Relaxed point defects in SrGd2O4 (Pnma)

Each is one defect in a periodic cell, named by the atoms that it adds and removes. Nearby atoms may have rearranged, and its site needn't be the most stable one. Unless it was free, the lattice is the bulk crystal's, which may come from another functional.

One interstitial He atom (Gd16HeO32Sr8), relaxed in r2SCAN with the lattice free:
57
Lattice="0 -6.9379 0 -10.1369 0 0.0067 0.0079 17.3447 -12.0984" pbc="T T T"
O -6.409 13.007 -11.872
O -6.409 16.477 -11.872
O -9.411 9.546 -11.141
O -9.411 13 -11.141
Gd -4.336 9.533 -10.75
Gd -0.826 11.273 -10.792
Gd -4.336 13.013 -10.75
Gd -0.841 14.742 -10.745
Sr -7.614 11.273 -10.284
Sr -7.606 14.742 -10.29
O -2.19 9.542 -9.943
O -2.19 13.004 -9.943
O -5.018 7.804 -9.5
O -4.939 11.273 -9.47
O -10.054 7.804 -8.657
O -10.076 11.273 -8.664
O -7.268 6.053 -8.234
O -7.268 9.555 -8.234
Sr -2.516 11.273 -8.014
Sr -2.555 7.804 -7.824
Gd -5.899 4.335 -7.4
Gd -9.403 6.066 -7.399
Gd -5.924 7.804 -7.39
Gd -9.403 9.542 -7.399
O -4.371 6.105 -7.007
O -4.371 9.503 -7.007
O -1.335 2.593 -6.275
O -1.335 6.078 -6.275
He -3.15 4.335 -5.909
O -8.855 4.335 -5.809
O -8.837 7.804 -5.822
O -5.827 0.866 -5.072
O -5.811 4.335 -5.095
Gd -0.78 0.866 -4.694
Gd -4.28 2.588 -4.675
Gd -0.797 4.335 -4.676
Gd -4.28 6.082 -4.675
Sr -7.646 2.602 -4.244
Sr -7.646 6.068 -4.244
O -2.924 0.866 -3.864
O -2.904 4.335 -3.698
O -0.105 -0.87 -3.446
O -0.105 2.602 -3.446
O -5.228 -0.862 -2.621
O -5.228 2.594 -2.621
O -7.989 -2.603 -2.179
O -7.996 0.866 -2.178
Sr -2.568 -4.327 -1.791
Sr -2.568 -0.878 -1.791
Gd -5.854 -2.603 -1.362
Gd -5.865 0.866 -1.351
Gd -9.327 -4.334 -1.346
Gd -9.327 -0.871 -1.346
O -0.756 0.866 -0.972
O -0.753 -2.603 -0.946
O -3.793 -6.072 -0.227
O -3.789 -2.603 -0.223

One interstitial Cu atom (CuGd24O48Sr12, net moment 1 μB), relaxed in r2SCAN with the lattice free:
85
Lattice="10.2061 0.0337 -0.0344 10.2398 10.4547 -0.0543 20.372 0.0441 12.0751" pbc="T T T"
O 3.786 2.624 0.247
O 14.008 6.155 0.248
O 14.021 9.619 0.19
O 10.971 2.666 0.896
O 10.979 6.142 0.886
O 11.002 9.602 0.874
Gd 19.663 7.897 1.196
Gd 9.419 0.935 1.322
Gd 9.405 4.397 1.305
Gd 16.103 6.138 1.31
Gd 16.091 9.644 1.253
Gd 5.873 2.63 1.351
Sr 12.787 0.942 1.765
Sr 12.768 4.404 1.781
Sr 12.79 7.887 1.793
O 18.279 9.688 1.969
O 18.281 6.179 2.062
O 8.039 2.665 2.166
O 15.404 0.931 2.571
O 15.445 4.393 2.592
O 15.62 7.898 2.625
O 10.417 4.39 3.343
O 20.562 7.934 3.331
O 10.342 0.899 3.405
O 13.106 2.617 3.825
O 13.177 6.145 3.835
O 23.398 9.559 3.827
Sr 17.999 8.23 3.865
Sr 17.842 4.384 4.129
Sr 17.862 1.033 4.239
Gd 21.222 6.171 4.586
Gd 24.831 7.853 4.633
Gd 14.474 0.868 4.686
Gd 10.97 2.654 4.663
Gd 14.443 4.316 4.679
Gd 21.247 9.637 4.659
O 26.298 9.717 4.992
O 16.032 2.628 5.087
O 15.985 5.903 5.094
O 19.084 2.678 5.742
O 19.218 6.007 5.675
O 29.362 9.735 5.683
Cu 17.525 6.761 5.88
O 21.697 4.409 6.212
O 21.663 7.876 6.236
O 11.515 0.919 6.268
O 14.534 0.872 6.992
O 24.649 4.346 6.991
O 24.697 7.852 6.957
Gd 26.404 9.486 7.308
Gd 19.621 0.934 7.353
Gd 16.078 2.554 7.391
Gd 19.585 4.384 7.355
Gd 29.798 7.951 7.352
Gd 26.051 6.02 7.562
Sr 22.895 2.666 7.807
Sr 22.765 6.152 7.765
Sr 22.993 9.616 7.796
O 17.462 0.872 8.17
O 27.634 4.401 8.166
O 30.507 6.173 8.541
O 27.725 7.92 8.457
O 20.286 2.678 8.603
O 30.523 9.664 8.557
O 25.349 9.61 9.406
O 25.378 2.69 9.468
O 25.362 6.129 9.597
O 22.55 0.942 9.897
O 22.548 4.406 9.91
O 32.769 7.91 9.854
Sr 27.984 2.713 10.257
Sr 28.014 6.197 10.272
Sr 28.027 9.651 10.252
Gd 31.431 9.665 10.643
Gd 24.703 0.939 10.68
Gd 21.181 2.672 10.706
Gd 31.41 6.175 10.657
Gd 34.905 7.947 10.702
Gd 24.669 4.384 10.782
O 29.827 0.981 11.083
O 29.831 4.448 11.076
O 29.868 7.918 11.052
O 26.758 0.96 11.813
O 36.993 7.932 11.804
O 26.785 4.399 11.853

One interstitial Co atom (CoGd24O48Sr12, net moment 1 μB), relaxed in r2SCAN with the lattice free:
85
Lattice="10.1907 0 -0.0294 10.1907 10.4337 -0.0294 20.3467 0 12.0916" pbc="T T T"
O 3.777 2.607 0.236
O 13.967 6.082 0.206
O 13.972 9.561 0.241
O 10.963 2.602 0.899
O 10.963 6.087 0.899
O 10.957 9.561 0.901
Gd 19.593 7.829 1.236
Gd 9.402 0.86 1.266
Gd 5.849 2.623 1.309
Gd 9.403 4.344 1.313
Gd 16.04 6.066 1.28
Gd 16.057 9.561 1.322
Sr 12.754 0.873 1.77
Sr 12.766 4.344 1.769
Sr 12.754 7.815 1.77
O 18.217 6.057 2.033
O 18.238 9.561 1.992
O 8.027 2.632 2.062
O 15.5 0.888 2.63
O 15.398 4.344 2.579
O 15.5 7.801 2.63
O 10.301 0.884 3.389
O 10.278 4.344 3.428
O 20.492 7.805 3.36
O 13.104 2.603 3.843
O 13.104 6.085 3.843
O 23.33 9.561 3.782
Sr 17.855 1.119 3.963
Sr 17.855 7.57 3.963
Sr 17.854 4.344 4.247
Gd 21.193 9.561 4.588
Gd 14.453 0.895 4.692
Gd 10.962 2.605 4.696
Gd 14.465 4.344 4.681
Gd 21.153 6.084 4.667
Gd 24.644 7.794 4.662
O 16.023 2.633 5.076
O 16.023 6.056 5.076
O 26.038 9.561 5.113
Co 27.766 9.561 5.617
O 19.057 2.631 5.762
O 19.057 6.058 5.762
O 19.317 9.561 5.845
O 21.683 4.344 6.24
O 21.679 7.812 6.227
O 11.488 0.877 6.257
O 14.481 0.901 7.018
O 24.716 4.344 6.958
O 24.671 7.787 6.988
Gd 19.534 0.884 7.4
Gd 16.089 2.595 7.399
Gd 19.597 4.344 7.376
Gd 26.28 6.094 7.369
Gd 29.725 7.805 7.371
Gd 26.113 9.561 7.526
Sr 22.892 2.605 7.817
Sr 22.892 6.084 7.817
Sr 22.771 9.561 7.779
O 27.633 4.344 8.171
O 27.621 7.771 8.331
O 17.431 0.917 8.36
O 20.275 2.609 8.615
O 30.466 6.08 8.585
O 30.452 9.561 8.591
O 25.304 2.606 9.455
O 25.304 6.082 9.455
O 35.539 9.561 9.565
O 22.52 0.863 9.91
O 22.52 4.344 9.904
O 32.711 7.826 9.88
Sr 27.959 2.602 10.275
Sr 27.959 6.086 10.275
Sr 27.962 9.561 10.298
Gd 21.17 2.61 10.711
Gd 24.663 4.344 10.697
Gd 31.36 6.078 10.682
Gd 34.845 7.805 10.722
Gd 31.366 9.561 10.677
Gd 24.654 0.884 10.751
O 19.609 0.868 11.112
O 29.795 4.344 11.093
O 29.8 7.821 11.083
O 26.722 4.344 11.822
O 36.925 7.806 11.83
O 26.734 0.883 11.859

One interstitial Zn atom (Gd24O48Sr12Zn), relaxed in r2SCAN with the lattice free:
85
Lattice="10.2645 0 0.0134 10.2645 10.4263 0.0134 20.5451 0 12.1413" pbc="T T T"
O 3.836 2.625 0.157
O 14.047 6.053 0.298
O 14.047 9.623 0.298
O 11.106 2.625 1.007
O 11.061 6.098 1.001
O 21.325 9.578 1.014
Gd 5.945 2.625 1.321
Gd 9.536 0.902 1.438
Gd 9.536 4.347 1.438
Gd 16.183 6.09 1.401
Gd 16.183 9.586 1.401
Gd 19.751 7.838 1.468
Sr 12.901 0.903 1.821
Sr 12.901 4.346 1.821
Sr 12.785 7.838 1.989
O 18.361 6.071 2.132
O 18.361 9.605 2.132
O 8.106 2.625 2.186
O 15.448 0.915 2.553
O 15.448 4.334 2.553
O 15.47 7.838 2.568
O 10.457 0.894 3.497
O 10.457 4.356 3.497
O 20.73 7.838 3.526
O 13.225 2.625 3.911
O 13.253 6.125 3.951
O 23.517 9.551 3.965
Sr 18.066 0.911 4.301
Sr 18.066 4.339 4.301
Sr 18.055 7.838 4.43
Gd 14.612 0.903 4.69
Gd 14.612 4.347 4.69
Gd 24.931 7.838 4.7
Gd 11.1 2.625 4.771
Gd 21.362 6.085 4.815
Gd 21.362 9.591 4.815
O 16.186 6.002 4.989
O 26.451 9.674 5.002
O 16.209 2.625 5.103
O 19.336 5.935 5.827
O 29.6 9.741 5.84
O 19.264 2.625 5.878
O 21.901 0.897 6.399
O 21.901 4.352 6.399
O 21.772 7.838 6.438
O 27.829 7.838 6.755
O 14.681 0.887 6.991
O 24.946 4.362 7.004
O 24.925 7.838 6.974
Gd 26.575 6.068 7.284
Gd 26.575 9.608 7.284
Gd 16.242 2.625 7.417
Gd 19.79 0.891 7.479
Gd 19.79 4.358 7.479
Gd 29.939 7.838 7.494
Sr 23.126 2.625 7.894
Sr 23.184 6.123 7.908
Sr 23.184 9.553 7.908
O 17.596 0.903 8.263
O 27.86 4.346 8.276
O 20.407 2.625 8.788
O 30.497 6.109 8.843
O 30.497 9.567 8.843
Zn 26.742 7.838 9.42
O 25.498 2.625 9.48
O 25.422 6.256 9.515
O 25.422 9.42 9.515
O 22.75 0.85 9.969
O 22.75 4.4 9.969
O 32.909 7.838 10.008
Sr 28.287 2.625 10.32
Sr 28.406 5.946 10.575
Sr 28.406 9.73 10.575
Gd 24.927 0.874 10.75
Gd 21.439 2.625 10.826
Gd 24.927 4.375 10.75
Gd 31.628 6.091 10.831
Gd 31.628 9.584 10.831
Gd 34.88 7.838 11.08
O 30.122 0.941 11.285
O 30.122 4.308 11.285
O 30.077 7.838 11.332
O 26.981 0.903 11.871
O 26.981 4.347 11.871
O 37.138 7.838 11.889

One interstitial F atom (FGd24O48Sr12, net moment 1 μB), relaxed in r2SCAN with the lattice free:
85
Lattice="10.1733 -0.0124 -0.0152 10.1606 10.4196 -0.0251 20.3285 -0.0363 12.0461" pbc="T T T"
O 3.79 2.643 0.204
O 13.967 6.105 0.196
O 13.936 9.583 0.175
O 10.945 6.107 0.936
O 21.113 9.567 0.921
O 10.947 2.641 0.955
Gd 9.385 0.89 1.347
Gd 5.863 2.633 1.342
Gd 9.366 4.375 1.35
Gd 16.036 6.11 1.321
Gd 19.554 7.836 1.309
Gd 16.028 9.591 1.295
Sr 12.778 4.361 1.733
Sr 12.764 7.856 1.747
Sr 12.762 0.887 1.779
O 8.016 2.616 2.147
O 18.187 6.119 2.115
O 18.179 9.574 2.133
O 15.333 0.879 2.544
O 15.373 7.866 2.548
O 15.411 4.365 2.573
O 10.33 0.884 3.404
O 20.48 7.822 3.389
O 10.23 4.388 3.463
O 13.111 2.665 3.847
O 13.119 6.091 3.793
O 23.247 9.565 3.802
Sr 17.78 7.9 4.136
Sr 17.843 0.884 4.224
Sr 17.802 4.319 4.222
Gd 14.496 4.366 4.645
Gd 21.236 6.098 4.592
Gd 24.626 7.853 4.634
Gd 21.122 9.569 4.638
Gd 14.443 0.896 4.666
Gd 10.96 2.627 4.669
O 15.998 2.567 4.998
O 15.995 6.203 4.988
O 26.193 9.581 5.012
F 19.092 6.289 5.607
O 19.135 2.476 5.748
O 29.218 9.532 5.764
O 21.564 4.4 6.241
O 21.648 7.805 6.226
O 11.534 0.871 6.254
O 17.412 4.482 6.594
O 24.625 4.354 6.927
O 24.671 7.859 6.923
O 14.544 0.879 6.952
Gd 16.129 2.678 7.341
Gd 26.213 6.094 7.336
Gd 26.267 9.587 7.318
Gd 19.608 0.869 7.351
Gd 19.536 4.28 7.414
Gd 29.787 7.873 7.396
Sr 22.921 2.606 7.806
Sr 22.848 6.077 7.798
Sr 22.907 9.568 7.783
O 27.625 7.807 8.12
O 17.459 0.891 8.169
O 20.228 2.603 8.637
O 30.382 6.061 8.563
O 30.414 9.55 8.614
O 27.614 4.287 8.65
O 25.243 2.595 9.376
O 25.271 6.095 9.41
O 25.332 9.556 9.406
O 32.677 7.804 9.837
O 22.524 0.865 9.863
O 22.515 4.348 9.876
Sr 27.958 9.552 10.227
Sr 27.995 2.553 10.314
Sr 27.962 6.093 10.29
Gd 34.827 7.81 10.65
Gd 24.671 0.868 10.662
Gd 21.196 2.608 10.716
Gd 24.69 4.34 10.654
Gd 31.335 6.062 10.676
Gd 31.365 9.549 10.693
O 19.63 0.856 11.113
O 29.802 4.329 11.107
O 29.782 7.813 11.07
O 26.744 0.857 11.792
O 26.739 4.337 11.823
O 36.906 7.818 11.768

One interstitial S atom (Gd24O48SSr12), relaxed in r2SCAN with the lattice free:
85
Lattice="10.3001 0 0.013 10.3001 10.4548 0.013 20.6156 0 12.0988" pbc="T T T"
O 14.166 6.104 0.249
O 14.166 9.572 0.249
O 3.853 2.611 0.266
O 11.11 2.611 0.996
O 11.121 6.085 1.02
O 21.421 9.591 1.033
Gd 5.975 2.611 1.343
Gd 9.553 0.884 1.431
Gd 9.553 4.337 1.431
Gd 16.233 6.1 1.391
Gd 16.233 9.576 1.391
Gd 19.833 7.838 1.47
Sr 12.938 0.88 1.807
Sr 12.938 4.341 1.807
Sr 12.961 7.838 1.787
O 18.43 6.074 2.127
O 18.43 9.602 2.127
O 8.139 2.611 2.193
O 5.267 0.876 2.566
O 15.567 4.345 2.579
O 15.555 7.838 2.596
O 10.469 0.882 3.482
O 10.469 4.34 3.482
O 20.729 7.838 3.532
O 13.273 2.611 3.878
O 13.306 6.094 3.888
O 23.607 9.582 3.901
Sr 18.101 0.873 4.295
Sr 18.101 4.349 4.295
Sr 18.096 7.838 4.477
Gd 14.664 0.883 4.655
Gd 14.664 4.339 4.655
Gd 21.449 6.074 4.72
Gd 24.96 7.838 4.709
Gd 21.449 9.602 4.72
Gd 11.129 2.611 4.754
O 16.267 2.611 5.076
O 16.215 6.041 5.073
O 26.515 9.635 5.086
O 19.314 2.611 5.845
O 19.424 6.035 5.805
O 19.424 9.641 5.805
O 21.974 7.838 6.331
O 21.938 0.892 6.35
O 21.938 4.33 6.35
O 14.678 0.933 6.95
O 24.978 4.288 6.963
O 24.965 7.838 6.982
O 27.938 7.838 7.058
Gd 19.831 0.858 7.434
Gd 16.295 2.611 7.384
Gd 19.831 4.363 7.434
Gd 26.426 5.984 7.408
Gd 30.315 7.838 7.415
Gd 26.426 9.692 7.408
Sr 23.19 2.611 7.874
Sr 23.153 6.074 7.908
Sr 23.153 9.602 7.908
O 17.628 0.87 8.215
O 27.928 4.351 8.228
O 20.388 2.611 8.734
O 30.872 6.09 8.705
S 27.863 7.838 8.73
O 30.872 9.586 8.705
O 25.301 6.037 9.384
O 35.601 9.639 9.397
O 25.618 2.611 9.471
O 22.787 0.901 9.989
O 22.787 4.32 9.989
O 33.102 7.838 10.029
Sr 28.309 2.611 10.27
Sr 28.476 5.942 10.616
Sr 28.476 9.734 10.616
Gd 35.321 7.838 10.701
Gd 24.956 0.883 10.763
Gd 21.423 2.611 10.769
Gd 24.956 4.339 10.763
Gd 31.805 6.103 10.819
Gd 31.805 9.573 10.819
O 30.191 0.876 11.236
O 30.191 4.345 11.236
O 30.229 7.838 11.266
O 27.066 0.887 11.844
O 27.066 4.334 11.844
O 37.393 7.838 11.831
